Relaxed surfaces of AgIrO3 (F-43m)

Miller indices refer to the conventional cell with roughly a = 10.1 Å. A slab's termination, or an adsorbate's site, needn't be the most stable one. Unless it was free, the lattice is the bulk crystal's, which may come from another functional.

A (110) slab (12 Ag, 12 Ir and 36 O atoms, net moment 5.2 μB), relaxed in r2SCAN with the first 28 atoms held:
60
Lattice="7.1216 0 0 0 10.0714 0 0 0 23.6545" pbc="T T F"
Ag 1.764 1.251 5.905
Ag 5.358 1.251 5.905
O 0 2.354 6.009
O 3.561 0.202 6.071
O 3.561 5.808 6.444
Ir 1.777 6.306 6.556
Ir 5.345 6.306 6.556
O 0 6.83 6.599
O 1.36 4.554 6.8
O 5.761 4.554 6.8
O 2.172 8.062 6.817
O 4.95 8.062 6.817
Ag 0 9.373 7.185
Ir 0 3.534 7.62
Ir 3.561 9.067 7.637
Ag 3.561 3.942 8.106
O 1.543 2.572 8.19
O 5.579 2.572 8.19
O 2.011 10.017 8.206
O 5.11 10.017 8.206
O 0 0.499 9.511
Ir 1.775 1.262 9.511
Ir 5.346 1.262 9.511
O 3.561 2.028 9.511
O 0 4.537 9.511
Ag 2.085 6.079 9.511
Ag 5.037 6.079 9.511
O 3.561 8.043 9.511
O 1.452 2.535 10.95
O 5.67 2.535 10.95
O 2.113 0.01 10.98
O 5.008 0.01 10.98
Ag 3.561 3.946 11.109
Ir 0 3.794 11.274
Ir 3.561 8.802 11.291
O 1.441 5.056 11.634
O 5.681 5.056 11.634
O 2.136 7.535 11.635
O 4.986 7.535 11.635
Ag 0 9.109 11.797
O 0 2.902 13.016
O 3.561 5.542 13.013
O 0 7.084 13.014
O 3.561 9.698 13.045
Ag 1.696 1.205 13.068
Ag 5.425 1.205 13.068
Ir 1.786 6.309 13.098
Ir 5.336 6.309 13.098
O 1.311 5.02 14.397
O 5.81 5.02 14.397
O 2.231 7.596 14.4
O 4.891 7.596 14.4
Ir 0 3.711 14.74
Ir 3.561 8.889 14.761
Ag 0 9.98 15.037
Ag 3.561 2.511 15.059
O 1.396 2.576 15.217
O 5.725 2.576 15.217
O 2.164 9.99 15.305
O 4.957 9.99 15.305

A (110) slab with H2O added as an adsorbate (12 Ag, 2 H, 12 Ir and 37 O atoms, net moment 2.2 μB), relaxed in r2SCAN with the first 28 atoms held:
63
Lattice="7.1216 0 0 0 10.0714 0 0 0 23.6545" pbc="T T F"
Ag 1.764 1.251 5.905
Ag 5.358 1.251 5.905
O 0 2.354 6.009
O 3.561 0.202 6.071
O 3.561 5.808 6.444
Ir 1.777 6.306 6.556
Ir 5.345 6.306 6.556
O 0 6.83 6.599
O 1.36 4.554 6.8
O 5.761 4.554 6.8
O 2.172 8.062 6.817
O 4.95 8.062 6.817
Ag 0 9.373 7.185
Ir 0 3.534 7.62
Ir 3.561 9.067 7.637
Ag 3.561 3.942 8.106
O 1.543 2.572 8.19
O 5.579 2.572 8.19
O 2.011 10.017 8.206
O 5.11 10.017 8.206
O 0 0.499 9.511
Ir 1.775 1.262 9.511
Ir 5.346 1.262 9.511
O 3.561 2.028 9.511
O 0 4.537 9.511
Ag 2.085 6.079 9.511
Ag 5.037 6.079 9.511
O 3.561 8.043 9.511
O 1.435 2.528 10.946
O 5.659 2.538 10.933
O 2.131 0.03 11.017
O 5.022 10.07 10.988
Ag 3.559 3.94 11.085
Ir 7.113 3.785 11.265
Ir 3.568 8.796 11.308
O 1.429 5.067 11.605
O 5.696 5.064 11.616
O 4.998 7.541 11.656
O 2.109 7.566 11.66
Ag 0.002 9.048 11.755
O 3.574 5.529 12.931
Ag 1.665 1.184 13.033
O 7.044 2.928 13.008
Ag 5.485 1.166 13.06
Ir 1.797 6.278 13.09
Ir 5.345 6.274 13.103
O 0.008 7.049 13.051
O 3.595 9.681 13.093
O 1.35 4.951 14.354
O 5.816 5.01 14.435
O 2.268 7.543 14.408
O 4.904 7.555 14.433
Ir 0.023 3.664 14.747
Ir 3.582 8.851 14.809
O 1.42 2.399 15.031
Ag 3.593 2.474 14.994
Ag 0.036 10.026 15.099
O 5.737 2.529 15.264
O 4.969 9.917 15.404
O 2.205 9.845 15.499
O 7.096 4.336 16.826
H 6.682 5.21 16.766
H 6.398 3.737 17.138

A (110) slab with NH3 added as an adsorbate (12 Ag, 3 H, 12 Ir, 1 N and 36 O atoms, net moment 2.1 μB), relaxed in r2SCAN with the first 28 atoms held:
64
Lattice="7.1216 0 0 0 10.0714 0 0 0 23.6545" pbc="T T F"
Ag 1.764 1.251 5.905
Ag 5.358 1.251 5.905
O 0 2.354 6.009
O 3.561 0.202 6.071
O 3.561 5.808 6.444
Ir 1.777 6.306 6.556
Ir 5.345 6.306 6.556
O 0 6.83 6.599
O 1.36 4.554 6.8
O 5.761 4.554 6.8
O 2.172 8.062 6.817
O 4.95 8.062 6.817
Ag 0 9.373 7.185
Ir 0 3.534 7.62
Ir 3.561 9.067 7.637
Ag 3.561 3.942 8.106
O 1.543 2.572 8.19
O 5.579 2.572 8.19
O 2.011 10.017 8.206
O 5.11 10.017 8.206
O 0 0.499 9.511
Ir 1.775 1.262 9.511
Ir 5.346 1.262 9.511
O 3.561 2.028 9.511
O 0 4.537 9.511
Ag 2.085 6.079 9.511
Ag 5.037 6.079 9.511
O 3.561 8.043 9.511
O 1.45 2.536 10.933
O 5.67 2.537 10.932
O 2.116 0.016 11.009
O 5.007 0.015 11.008
Ag 3.561 3.936 11.085
Ir 0 3.781 11.265
Ir 3.561 8.797 11.313
O 1.427 5.063 11.611
O 5.695 5.064 11.61
O 2.114 7.556 11.663
O 5.008 7.555 11.663
Ag 0 9.043 11.754
O 3.561 5.529 12.927
Ag 1.637 1.176 13.048
Ag 5.485 1.176 13.049
O 7.118 2.927 12.996
Ir 1.788 6.272 13.097
Ir 5.335 6.272 13.098
O 0.001 7.039 13.062
O 3.562 9.683 13.109
O 1.34 4.972 14.395
O 5.784 4.973 14.397
O 2.244 7.546 14.421
O 4.88 7.547 14.422
Ir 0.001 3.665 14.764
Ir 3.562 8.847 14.824
Ag 3.562 2.478 14.963
O 1.406 2.433 15.13
O 5.717 2.438 15.137
Ag 0.002 10.055 15.12
O 2.182 9.851 15.506
O 4.943 9.853 15.502
N 0.011 4.296 16.789
H 0.072 5.307 16.849
H 6.28 3.976 17.235
H 0.81 3.874 17.251
